Relaxed structures from a DFT study of interstitial H in amorphous In-Zn oxide (In:Zn = 5:1)

They can include metastable forms and reference structures, such as a clean host or a free molecule. Learned potentials proposed many of the starting structures, and made any amorphous part.

A periodic cell (HIn60O102Zn12, charge +1), relaxed in r2SCAN:
175
Lattice="13.2983 0 0 0 13.2983 0 0 0 13.2983" pbc="T T T"
O 5.952 11.234 0.041
Zn 6.318 13.151 0.224
In 12.53 5.33 0.252
In 0.752 11.682 0.304
O 11.031 6.863 0.387
In 7.96 10.465 0.358
O 0.752 0.606 0.538
O 0.48 3.674 0.547
In 6.82 5.448 0.494
In 4.295 7.544 0.487
O 8.62 8.411 0.518
In 10.959 9.01 0.733
O 3.24 2.687 0.778
O 2.965 12.179 0.801
O 0.626 6.786 0.936
O 13.009 9.838 0.919
In 10.12 13.095 0.882
O 2.932 8.954 1.113
O 10.079 10.953 1.169
O 3.349 5.567 1.431
O 11.482 1.387 1.721
Zn 10.465 3.447 1.665
O 5.959 7.158 1.738
O 6.118 0.957 1.798
In 5.066 2.687 1.892
In 1.856 3.737 2.111
O 8.575 5.771 2.072
O 6.051 4.498 2.275
O 11.677 4.813 2.328
Zn 10.497 6.392 2.406
In 7.929 7.868 2.466
O 0.833 11.792 2.481
In 0.111 0.533 2.605
O 8.954 2.716 2.555
O 7.657 10.06 2.57
In 1.43 7.201 2.74
O 10.248 8.402 2.804
Zn 2.851 11.827 2.766
O 9.276 13.032 2.833
Zn 4.735 5.962 2.886
Zn 13.124 10.194 2.92
In 7.536 0.998 3.246
In 9.638 10.775 3.246
O 0.819 2.326 3.306
O 3.574 3.042 3.409
In 7.799 4.279 3.398
O 1.122 5.228 3.53
In 10.511 1.394 3.706
O 0.118 8.454 3.703
O 3.214 7.362 3.771
O 4.247 10.876 3.811
O 2.925 13.295 3.984
O 12.019 13.296 4.003
O 11.54 10.46 4.137
O 6.499 2.648 4.294
In 12.401 4.636 4.325
In 6.56 10.751 4.276
O 7.549 7.17 4.445
O 6.585 12.826 4.445
O 10.931 6.214 4.59
In 11.557 8.324 4.741
In 2.203 1.764 4.784
O 11.276 2.97 4.838
O 4.679 5.383 4.777
H 6.605 8.254 4.78
In 3.808 9.074 4.786
O 8.789 1.445 4.956
O 5.906 8.954 5.016
In 2.523 5.46 5.084
O 8.605 11.003 5.09
In 4.721 3.314 5.199
In 4.57 12.807 5.163
O 7.769 4.74 5.443
Zn 6.211 6.243 5.587
In 11.981 12 5.565
In 9.112 6.35 5.719
O 4.127 1.38 5.977
O 2.62 3.579 5.988
O 9.841 8.33 6.028
In 8.433 12.976 5.967
O 0.688 1.31 6.196
O 0.039 4.801 6.204
In 7.543 2.731 6.292
O 10.625 0.164 6.509
O 2.1 6.725 6.546
O 0.425 11.446 6.515
O 5.395 11.495 6.527
In 11.023 2.22 6.74
O 3.334 9.257 6.748
O 12.492 8.179 6.76
Zn 9.173 10.06 6.819
O 11.063 10.806 7.124
O 5.591 3.527 7.201
O 7.184 0.895 7.264
In 0.908 3.16 7.309
O 5.635 6.926 7.295
O 9.25 3.056 7.423
In 0.214 6.475 7.469
In 1.072 13.151 7.63
O 8.558 11.798 7.721
O 8.993 6.217 7.848
In 12.885 9.983 7.84
In 3.482 7.437 7.863
In 4.385 1.826 8.005
In 10.492 7.705 8.002
In 4.088 10.702 8.071
O 12.276 2.775 8.212
In 6.642 12.339 8.281
In 10.511 12.424 8.404
O 2.222 1.744 8.457
Zn 6.895 8.4 8.506
O 8.741 9.025 8.519
In 5.746 5.19 8.581
O 2.459 11.931 8.583
O 4.759 13.151 8.598
O 11.885 6.178 8.844
O 6.04 10.233 8.938
O 12.642 12.919 8.855
O 1.41 7.192 9.074
O 0.976 4.216 9.204
O 11.486 9.003 9.343
In 8.895 2.621 9.372
O 3.947 5.911 9.4
O 3.752 8.861 9.456
O 10.009 0.868 9.63
O 0.611 10.3 9.623
O 7.183 4.069 9.694
In 12.14 4.169 9.793
O 6.651 6.92 9.815
In 8.532 5.789 9.934
O 4.764 2.301 10.026
O 10.054 4.163 10.261
In 1.731 2.434 10.375
In 1.86 8.789 10.355
In 9.58 9.617 10.412
O 10.255 11.688 10.387
O 6.851 12.698 10.443
In 1.766 5.693 10.527
In 4.661 0.187 10.628
In 1.834 11.862 10.562
In 12.002 0.298 10.69
O 9.729 7.27 10.786
In 11.857 7.314 10.763
In 4.779 7.371 10.791
In 6.077 10.623 11.039
O 12.993 2.193 11.053
Zn 12.454 10.273 11.106
O 4.088 11.503 11.082
O 2.442 0.567 11.216
In 8.818 13.156 11.182
In 6.27 2.773 11.343
O 8.242 2.1 11.408
O 12.891 5.518 11.389
O 2.554 4.008 11.454
O 0.114 8.427 11.503
O 7.972 10.126 11.586
O 13.229 12.061 11.666
O 2.672 7.26 11.772
O 10.981 9.375 11.99
Zn 9.425 3.662 12.102
O 5.037 8.94 12.201
O 1.94 10.342 12.206
O 8.294 5.293 12.321
O 10.919 0.618 12.444
O 5.024 0.924 12.531
O 5.151 6.104 12.495
Zn 9.302 6.95 12.709
In 3.806 4.486 12.943
O 5.771 3.611 13.141
O 11.015 3.661 13.138
In 3.913 10.574 13.093
In 12.535 2.096 13.166
O 8.276 12.733 13.191
In 2.929 0.817 13.262
In 1.173 8.493 13.25

A periodic cell (HIn60O102Zn12, charge +1), relaxed in HSE06:
175
Lattice="13.2983 0 0 0 13.2983 0 0 0 13.2983" pbc="T T T"
O 5.969 11.191 0.061
In 12.542 5.329 0.254
In 7.984 10.44 0.343
In 0.759 11.645 0.316
Zn 6.315 13.12 0.254
O 11.038 6.856 0.385
O 0.724 0.573 0.542
In 6.801 5.423 0.475
In 4.31 7.527 0.451
O 8.625 8.4 0.53
O 0.451 3.659 0.583
O 3.212 2.675 0.745
In 10.971 8.999 0.744
O 2.928 12.129 0.823
O 13.027 9.808 0.918
In 10.1 13.084 0.881
O 0.637 6.782 0.951
O 2.964 8.933 1.071
O 10.076 10.945 1.173
O 3.364 5.536 1.381
O 11.475 1.359 1.719
Zn 10.492 3.452 1.688
O 5.963 7.106 1.703
O 6.176 0.968 1.804
In 5.05 2.634 1.804
In 1.857 3.684 2.119
O 8.568 5.767 2.1
O 6.086 4.411 2.215
O 11.683 4.832 2.354
Zn 10.49 6.396 2.403
In 7.917 7.847 2.459
O 0.808 11.78 2.488
In 0.077 0.5 2.6
O 8.985 2.711 2.58
O 7.669 10.04 2.556
Zn 4.733 5.869 2.804
In 1.394 7.171 2.774
O 10.262 8.405 2.798
Zn 2.842 11.815 2.795
O 9.264 13.027 2.821
Zn 13.11 10.179 2.926
In 9.637 10.778 3.244
In 7.533 0.988 3.282
O 0.861 2.246 3.288
O 3.601 2.943 3.367
In 7.803 4.247 3.389
O 1.138 5.191 3.536
In 10.502 1.383 3.703
O 0.087 8.434 3.706
O 3.181 7.37 3.78
O 4.267 10.846 3.814
O 12.003 13.297 4.022
O 2.899 13.218 4.078
O 11.524 10.469 4.15
In 6.557 10.756 4.203
O 6.526 2.642 4.332
In 12.377 4.657 4.352
O 7.529 7.2 4.448
O 6.551 12.806 4.45
O 10.921 6.233 4.619
O 4.662 5.301 4.665
In 11.542 8.335 4.742
In 2.193 1.717 4.799
O 11.301 2.95 4.825
H 6.614 8.29 4.829
In 3.837 9.054 4.791
O 8.797 1.417 4.959
O 5.929 9.002 5.042
In 2.557 5.456 5.07
O 8.593 11.028 5.07
In 4.704 3.254 5.167
In 4.564 12.788 5.215
O 7.787 4.751 5.419
Zn 6.184 6.181 5.499
In 11.972 12.008 5.579
In 9.091 6.392 5.709
O 2.597 3.565 5.942
O 4.109 1.366 6.003
O 9.841 8.361 6.027
In 8.422 12.971 5.981
O 0.702 1.309 6.236
O 0.001 4.804 6.222
In 7.532 2.729 6.292
O 10.626 0.174 6.529
O 2.082 6.696 6.529
O 0.405 11.465 6.537
O 5.347 11.538 6.625
In 11.025 2.224 6.721
O 3.342 9.241 6.738
O 12.489 8.213 6.771
Zn 9.185 10.1 6.806
O 11.064 10.834 7.148
O 7.179 0.889 7.235
O 5.57 3.491 7.184
O 5.423 6.731 7.152
In 0.903 3.17 7.304
O 9.244 3.045 7.402
In 0.21 6.499 7.444
O 8.534 11.82 7.735
In 1.064 13.149 7.659
O 9.056 6.271 7.822
In 3.464 7.413 7.839
In 12.886 10.014 7.859
In 4.359 1.848 8.033
In 10.533 7.762 7.987
In 4.065 10.673 8.083
O 12.253 2.811 8.196
In 6.619 12.396 8.313
In 10.496 12.45 8.414
O 2.219 1.784 8.48
In 5.699 5.191 8.514
O 8.834 9.095 8.558
O 2.479 11.953 8.593
O 4.771 13.235 8.687
O 11.902 6.218 8.835
Zn 7.003 8.63 8.761
O 12.634 12.92 8.875
O 6.024 10.313 9.011
O 1.42 7.18 9.054
O 0.957 4.214 9.203
In 8.978 2.661 9.357
O 3.952 5.908 9.427
O 3.747 8.847 9.425
O 11.521 9.022 9.367
O 10.013 0.886 9.637
O 7.209 4.171 9.612
O 0.66 10.294 9.614
In 12.141 4.224 9.749
O 6.641 6.993 9.723
In 8.544 5.86 9.853
O 4.815 2.351 10.059
O 10.067 4.225 10.235
In 1.867 8.768 10.343
In 1.682 2.427 10.391
O 10.247 11.735 10.399
In 1.783 5.687 10.496
In 9.639 9.674 10.451
O 6.868 12.735 10.483
In 1.879 11.858 10.576
In 12.011 0.25 10.723
In 4.679 0.258 10.702
O 9.74 7.277 10.787
In 11.863 7.314 10.758
In 4.78 7.38 10.767
O 12.983 2.145 11.079
Zn 12.52 10.241 11.127
In 6.086 10.703 11.103
O 4.096 11.543 11.123
O 2.425 0.576 11.218
In 6.352 2.974 11.226
In 8.827 13.219 11.191
O 8.258 2.178 11.349
O 2.512 4.005 11.446
O 12.874 5.519 11.385
O 0.129 8.405 11.501
O 7.966 10.078 11.577
O 2.664 7.252 11.746
O 13.259 12.036 11.678
O 11.008 9.386 12.013
Zn 9.459 3.729 12.083
O 5.029 8.935 12.178
O 1.948 10.319 12.192
O 8.268 5.303 12.321
O 10.901 0.6 12.449
O 5.145 6.091 12.457
O 4.916 0.817 12.656
Zn 9.304 6.951 12.701
In 3.793 4.463 12.903
O 5.749 3.597 13.062
In 3.907 10.559 13.094
In 12.523 2.088 13.172
O 11.017 3.66 13.155
In 1.198 8.464 13.242
O 8.279 12.723 13.172
In 2.869 0.777 13.277

A periodic cell (HIn60O102Zn12, charge +1), relaxed in r2SCAN:
175
Lattice="13.2983 0 0 0 13.2983 0 0 0 13.2983" pbc="T T T"
O 5.933 11.244 0.031
Zn 6.297 13.162 0.23
In 12.516 5.343 0.259
In 0.744 11.719 0.322
In 6.666 5.458 0.393
O 11.022 6.885 0.436
In 4.22 7.52 0.45
In 7.936 10.478 0.38
O 0.512 3.71 0.534
O 0.761 0.637 0.562
O 8.561 8.416 0.573
O 3.242 2.675 0.836
In 10.946 9.035 0.771
O 2.946 12.19 0.782
O 0.621 6.8 0.946
O 12.991 9.876 0.947
In 10.125 13.106 0.902
H 9.055 5.371 1.114
O 2.928 8.98 1.094
O 10.059 10.96 1.183
O 3.379 5.566 1.416
O 5.953 7.142 1.657
O 6.11 0.993 1.786
O 11.504 1.419 1.76
Zn 10.562 3.376 1.752
In 5.072 2.725 1.967
O 8.785 5.703 1.989
In 1.856 3.79 2.128
O 6.124 4.529 2.242
O 11.718 4.816 2.356
Zn 10.651 6.478 2.528
In 7.828 7.937 2.525
O 0.827 11.837 2.502
In 0.129 0.588 2.643
O 8.961 2.708 2.558
O 7.627 10.093 2.591
In 1.317 7.222 2.789
O 10.213 8.43 2.839
Zn 2.835 11.9 2.758
O 9.288 13.026 2.843
Zn 4.776 5.969 2.884
Zn 13.086 10.264 2.949
In 7.539 1.018 3.227
O 0.844 2.381 3.334
In 9.588 10.797 3.264
O 3.6 3.221 3.448
In 7.817 4.327 3.445
O 1.116 5.249 3.569
O 0.064 8.524 3.73
In 10.5 1.375 3.753
O 3.124 7.376 3.75
O 4.17 10.954 3.828
O 3.034 0.154 3.857
O 12.033 13.297 4.014
O 7.664 6.66 4.205
O 11.49 10.491 4.161
O 6.478 2.691 4.273
In 12.432 4.604 4.36
In 6.498 10.635 4.388
O 6.623 12.763 4.369
O 11.033 6.248 4.605
O 5.785 8.723 4.584
In 3.738 9.12 4.716
In 2.276 1.844 4.784
O 4.774 5.542 4.811
In 11.52 8.371 4.791
O 11.338 2.917 4.868
O 8.764 1.375 4.961
In 2.599 5.534 5.054
O 8.559 10.926 5.132
In 4.63 12.858 5.088
In 4.781 3.455 5.244
O 8.41 4.368 5.384
Zn 6.091 6.991 5.382
In 11.962 12.014 5.585
In 9.153 6.231 5.723
O 4.179 1.43 5.938
In 8.357 12.92 5.942
O 2.673 3.66 6.007
O 9.762 8.265 6.026
O 0.758 1.327 6.178
In 7.593 2.678 6.301
O 0.003 4.772 6.26
O 5.437 11.445 6.432
O 10.619 0.158 6.519
O 2.07 6.751 6.537
O 0.402 11.45 6.53
O 3.341 9.289 6.711
In 11.04 2.214 6.775
O 12.451 8.184 6.788
Zn 9.165 10.042 6.848
O 11.04 10.792 7.141
O 7.02 0.842 7.177
O 5.685 3.566 7.202
In 0.948 3.167 7.31
O 5.688 7.091 7.29
O 9.245 2.876 7.54
In 0.195 6.471 7.469
In 1.07 13.166 7.627
O 8.56 11.817 7.733
In 3.459 7.484 7.837
O 8.973 6.176 7.865
In 12.861 9.989 7.862
In 4.482 1.77 7.958
In 10.459 7.684 8.002
In 4.075 10.738 8.038
O 12.312 2.737 8.244
In 6.643 12.305 8.293
O 2.269 1.737 8.44
In 10.508 12.437 8.413
In 5.811 5.268 8.506
Zn 6.868 8.398 8.475
O 8.718 9.015 8.529
O 2.407 11.902 8.588
O 4.723 13.046 8.561
O 11.859 6.157 8.847
O 6.018 10.236 8.932
O 12.639 12.934 8.866
O 1.372 7.195 9.082
O 0.977 4.214 9.205
O 3.971 5.942 9.315
O 3.706 8.889 9.444
O 11.45 8.974 9.355
In 8.896 2.613 9.485
O 10.005 0.841 9.708
O 7.176 4.089 9.744
O 0.555 10.297 9.654
In 12.143 4.153 9.801
O 6.662 6.919 9.825
In 8.541 5.773 9.934
O 4.819 2.215 9.967
In 1.724 2.412 10.342
O 10.059 4.168 10.332
In 1.825 8.791 10.367
In 9.563 9.608 10.415
O 10.261 11.659 10.391
O 6.838 12.695 10.44
In 1.762 5.688 10.516
In 4.63 0.149 10.604
In 1.799 11.855 10.569
In 11.995 0.308 10.708
In 4.754 7.384 10.744
O 9.713 7.255 10.802
In 11.857 7.301 10.751
In 6.057 10.604 11.043
O 12.996 2.2 11.062
Zn 12.411 10.281 11.145
O 4.068 11.484 11.084
O 2.431 0.56 11.218
In 8.803 13.098 11.203
In 6.239 2.726 11.353
O 2.579 3.983 11.396
O 12.887 5.515 11.395
O 8.229 2.098 11.483
O 0.082 8.433 11.53
O 7.965 10.148 11.598
O 13.206 12.07 11.689
O 2.648 7.258 11.758
O 10.939 9.364 12.019
Zn 9.426 3.639 12.173
O 5.02 8.929 12.182
O 1.914 10.348 12.21
O 5.061 6.087 12.425
O 10.951 0.626 12.49
O 5.022 0.927 12.495
O 8.357 5.3 12.521
Zn 9.299 7.056 12.705
In 3.745 4.444 12.944
O 5.71 3.602 13.121
In 3.896 10.569 13.096
In 12.561 2.111 13.179
O 11.026 3.668 13.19
O 8.269 12.738 13.214
In 2.938 0.832 13.265
In 1.14 8.528 13.276

A periodic cell (HIn60O102Zn12, charge +1), relaxed in HSE06:
175
Lattice="13.2983 0 0 0 13.2983 0 0 0 13.2983" pbc="T T T"
O 5.943 11.223 0.036
Zn 6.3 13.149 0.233
In 12.536 5.34 0.263
In 0.757 11.712 0.318
In 6.625 5.433 0.382
O 11.053 6.893 0.44
In 7.935 10.454 0.365
In 4.246 7.522 0.451
O 0.76 0.621 0.562
O 0.514 3.704 0.555
O 8.571 8.405 0.571
O 3.236 2.662 0.82
In 10.948 9.038 0.759
O 2.945 12.177 0.781
O 0.644 6.803 0.946
O 12.998 9.873 0.927
In 10.112 13.098 0.891
O 2.955 8.977 1.05
H 8.965 5.402 1.151
O 10.044 10.953 1.177
O 3.405 5.551 1.406
O 5.964 7.107 1.651
O 6.152 1.012 1.782
O 11.509 1.409 1.768
Zn 10.585 3.389 1.756
In 5.066 2.703 1.926
In 1.861 3.752 2.142
O 8.817 5.709 2.065
O 6.161 4.474 2.223
O 11.748 4.822 2.372
Zn 10.674 6.482 2.515
In 7.859 7.909 2.512
O 0.82 11.836 2.493
In 0.11 0.569 2.637
O 8.99 2.706 2.579
O 7.631 10.062 2.581
In 1.282 7.198 2.807
O 10.229 8.444 2.826
Zn 2.841 11.911 2.768
O 9.286 13.026 2.824
Zn 4.795 5.899 2.858
Zn 13.07 10.263 2.935
In 7.544 1.013 3.244
O 0.89 2.321 3.324
In 9.578 10.79 3.253
O 3.632 3.187 3.426
In 7.835 4.298 3.45
O 1.127 5.224 3.574
In 10.503 1.375 3.745
O 0.031 8.515 3.711
O 3.061 7.406 3.784
O 4.177 10.944 3.829
O 3.036 0.123 3.922
O 12.035 0.016 4.038
O 7.661 6.709 4.229
O 11.476 10.508 4.16
O 6.498 2.686 4.31
In 6.483 10.635 4.332
In 12.418 4.619 4.382
O 6.606 12.75 4.359
O 11.037 6.264 4.61
O 5.756 8.757 4.627
In 3.722 9.134 4.728
In 2.282 1.824 4.803
O 4.759 5.531 4.782
In 11.514 8.386 4.784
O 11.345 2.915 4.871
O 8.778 1.354 4.957
In 2.601 5.543 5.053
O 8.541 10.934 5.112
In 4.64 12.868 5.122
In 4.778 3.445 5.236
O 8.389 4.388 5.392
Zn 6.069 7.004 5.372
In 11.945 12.019 5.591
In 9.156 6.249 5.696
In 8.353 12.91 5.938
O 4.184 1.444 5.958
O 2.661 3.659 5.975
O 9.781 8.279 6.021
O 0.784 1.336 6.215
In 7.588 2.672 6.296
O 0.006 4.796 6.264
O 10.623 0.162 6.54
O 0.374 11.471 6.548
O 5.395 11.474 6.471
O 2.095 6.713 6.569
O 3.327 9.287 6.719
In 11.023 2.215 6.769
O 12.466 8.206 6.787
Zn 9.158 10.054 6.844
O 7.032 0.823 7.138
O 5.668 3.572 7.205
O 11.034 10.805 7.153
In 0.942 3.185 7.311
O 5.676 7.082 7.286
O 9.228 2.848 7.545
In 0.203 6.494 7.463
In 1.048 13.168 7.646
O 8.542 11.824 7.73
O 9.034 6.191 7.824
In 3.472 7.487 7.84
In 12.851 10.005 7.867
In 4.439 1.801 7.98
In 10.485 7.713 7.978
In 4.054 10.736 8.039
O 12.287 2.783 8.22
In 6.617 12.32 8.275
In 10.491 12.444 8.42
O 2.263 1.778 8.462
In 5.799 5.274 8.498
Zn 6.855 8.418 8.484
O 8.721 9.008 8.53
O 2.412 11.929 8.597
O 4.726 13.101 8.586
O 11.87 6.185 8.843
O 5.995 10.249 8.933
O 12.621 12.947 8.881
O 1.366 7.186 9.087
O 0.957 4.214 9.214
O 3.985 5.952 9.314
O 3.695 8.881 9.441
O 11.444 8.977 9.358
In 8.933 2.62 9.495
O 0.572 10.289 9.639
O 10.001 0.834 9.735
O 7.201 4.129 9.725
In 12.137 4.191 9.772
In 8.566 5.8 9.844
O 6.664 6.918 9.811
O 4.844 2.231 9.981
O 10.062 4.19 10.322
In 1.7 2.416 10.358
In 1.819 8.779 10.357
In 9.558 9.603 10.414
O 10.224 11.651 10.377
O 6.837 12.683 10.426
In 1.734 5.691 10.519
In 4.641 0.166 10.619
In 1.813 11.849 10.573
In 11.999 0.297 10.728
In 11.852 7.312 10.748
In 4.747 7.38 10.741
O 9.713 7.223 10.809
In 6.056 10.608 11.035
O 12.999 2.175 11.076
O 4.08 11.496 11.09
O 2.428 0.561 11.215
Zn 12.43 10.267 11.151
In 8.783 13.077 11.18
In 6.268 2.785 11.311
O 2.553 3.995 11.394
O 12.871 5.525 11.392
O 8.228 2.127 11.462
O 0.085 8.429 11.531
O 7.953 10.127 11.59
O 2.635 7.253 11.737
O 13.221 12.055 11.685
O 10.935 9.351 12.009
Zn 9.445 3.667 12.176
O 5.02 8.923 12.163
O 1.921 10.348 12.199
O 5.043 6.087 12.42
O 10.991 0.605 12.516
O 4.995 0.891 12.521
O 8.387 5.273 12.678
Zn 9.317 7.031 12.715
In 3.719 4.441 12.934
O 5.676 3.601 13.076
In 3.902 10.568 13.081
In 12.57 2.104 13.187
O 11.052 3.661 13.194
O 8.279 12.73 13.183
In 2.93 0.813 13.256
In 1.156 8.521 13.267

A periodic cell (HIn60O102Zn12, charge +1), relaxed in r2SCAN:
175
Lattice="13.2983 0 0 0 13.2983 0 0 0 13.2983" pbc="T T T"
O 5.941 11.233 0.057
Zn 6.311 13.153 0.235
In 12.529 5.33 0.26
In 0.741 11.71 0.313
O 11.047 6.873 0.373
In 7.938 10.446 0.384
O 0.49 3.686 0.549
In 6.821 5.45 0.466
In 4.277 7.528 0.482
O 0.751 0.632 0.553
O 8.617 8.403 0.551
O 3.243 2.688 0.805
In 10.944 9.015 0.751
O 2.939 12.189 0.788
O 0.623 6.793 0.941
O 13 9.861 0.94
In 10.122 13.087 0.9
O 2.943 8.964 1.108
O 10.059 10.946 1.187
O 3.362 5.561 1.43
O 11.475 1.404 1.748
Zn 10.456 3.452 1.691
O 5.957 7.139 1.714
O 6.121 0.982 1.801
In 5.065 2.704 1.918
O 8.605 5.755 1.936
In 1.863 3.78 2.115
O 6.062 4.506 2.265
O 11.676 4.822 2.345
Zn 10.499 6.4 2.391
In 7.877 7.848 2.507
O 0.808 11.837 2.495
In 0.111 0.584 2.628
O 8.958 2.752 2.628
O 7.641 10.025 2.595
In 1.343 7.202 2.773
O 10.251 8.377 2.829
Zn 2.814 11.897 2.761
O 9.28 13.027 2.847
Zn 4.757 5.961 2.896
Zn 13.092 10.244 2.93
In 7.528 1.005 3.252
O 0.829 2.378 3.327
In 9.589 10.762 3.259
O 3.601 3.164 3.435
In 7.812 4.39 3.38
O 1.109 5.233 3.563
In 10.499 1.392 3.732
O 0.109 8.517 3.734
O 3.125 7.357 3.78
O 4.143 10.945 3.829
O 3.006 0.125 3.894
O 12.039 0.036 4.042
O 11.499 10.48 4.141
O 6.528 2.712 4.319
In 12.416 4.603 4.343
O 7.656 6.699 4.329
In 6.492 10.612 4.354
O 6.607 12.737 4.375
O 10.986 6.212 4.619
O 5.721 8.746 4.62
In 3.68 9.132 4.742
In 2.251 1.825 4.782
O 4.788 5.514 4.83
In 11.553 8.339 4.753
O 11.24 2.97 4.878
O 8.766 1.35 4.971
In 2.592 5.515 5.055
O 8.557 10.892 5.119
In 4.611 12.823 5.111
In 4.759 3.413 5.225
Zn 6.023 7.047 5.406
O 8.069 4.498 5.553
In 11.973 11.998 5.572
H 7.214 4.922 5.729
In 9.201 6.338 5.748
In 8.394 12.862 5.932
O 4.182 1.408 5.952
O 2.666 3.635 5.997
O 9.833 8.322 6.042
O 0.735 1.333 6.189
O 0.007 4.774 6.243
In 7.534 2.53 6.329
O 10.617 0.133 6.518
O 0.421 11.448 6.514
O 5.41 11.418 6.454
O 2.095 6.708 6.561
O 3.293 9.271 6.741
In 11.052 2.178 6.771
O 12.485 8.173 6.777
Zn 9.189 10.035 6.864
O 11.069 10.789 7.14
O 7.039 0.731 7.176
O 5.683 3.541 7.188
In 0.94 3.172 7.313
O 5.676 7.068 7.314
O 9.226 2.87 7.47
In 0.212 6.464 7.477
In 1.066 13.161 7.625
O 8.572 11.775 7.737
O 9.008 6.184 7.857
In 3.459 7.465 7.87
In 12.894 9.978 7.85
In 4.425 1.761 7.982
In 10.497 7.694 8.037
In 4.066 10.718 8.05
O 12.303 2.751 8.236
In 6.645 12.254 8.304
O 2.255 1.743 8.45
In 10.516 12.414 8.419
In 5.796 5.243 8.524
Zn 6.881 8.394 8.501
O 8.735 9 8.546
O 2.423 11.92 8.582
O 4.742 13.057 8.587
O 11.89 6.17 8.865
O 6.021 10.217 8.944
O 12.642 12.927 8.86
O 1.407 7.187 9.088
O 0.99 4.21 9.214
In 8.931 2.625 9.442
O 3.98 5.919 9.352
O 11.488 8.995 9.366
O 3.737 8.876 9.464
O 0.6 10.292 9.641
O 10.021 0.847 9.676
O 7.192 4.072 9.69
In 12.16 4.159 9.806
O 6.662 6.911 9.823
O 4.826 2.233 9.981
In 8.531 5.785 9.974
O 10.08 4.17 10.289
In 1.737 2.423 10.367
In 1.854 8.784 10.378
In 9.574 9.601 10.439
O 10.248 11.664 10.396
O 6.851 12.678 10.45
In 1.77 5.685 10.538
In 4.673 0.159 10.628
In 1.831 11.858 10.569
In 12.007 0.307 10.701
O 9.735 7.273 10.806
In 11.862 7.307 10.791
In 4.776 7.361 10.781
O 13 2.2 11.066
Zn 12.446 10.276 11.116
In 6.061 10.596 11.057
O 4.08 11.492 11.097
O 2.446 0.566 11.214
In 8.816 13.125 11.201
In 6.275 2.783 11.328
O 8.247 2.1 11.441
O 2.598 3.991 11.429
O 12.907 5.51 11.4
O 0.115 8.422 11.528
O 7.962 10.122 11.606
O 13.228 12.069 11.671
O 2.682 7.242 11.772
O 10.982 9.383 12.011
Zn 9.428 3.671 12.134
O 5.031 8.932 12.197
O 1.93 10.342 12.215
O 8.292 5.298 12.282
O 10.941 0.608 12.474
O 5.02 0.92 12.528
O 5.147 6.097 12.482
Zn 9.295 6.947 12.74
In 3.814 4.475 12.947
O 5.777 3.606 13.131
In 3.903 10.57 13.112
In 12.535 2.102 13.182
O 11.015 3.663 13.164
O 8.272 12.732 13.209
In 2.932 0.829 13.261
In 1.163 8.519 13.279
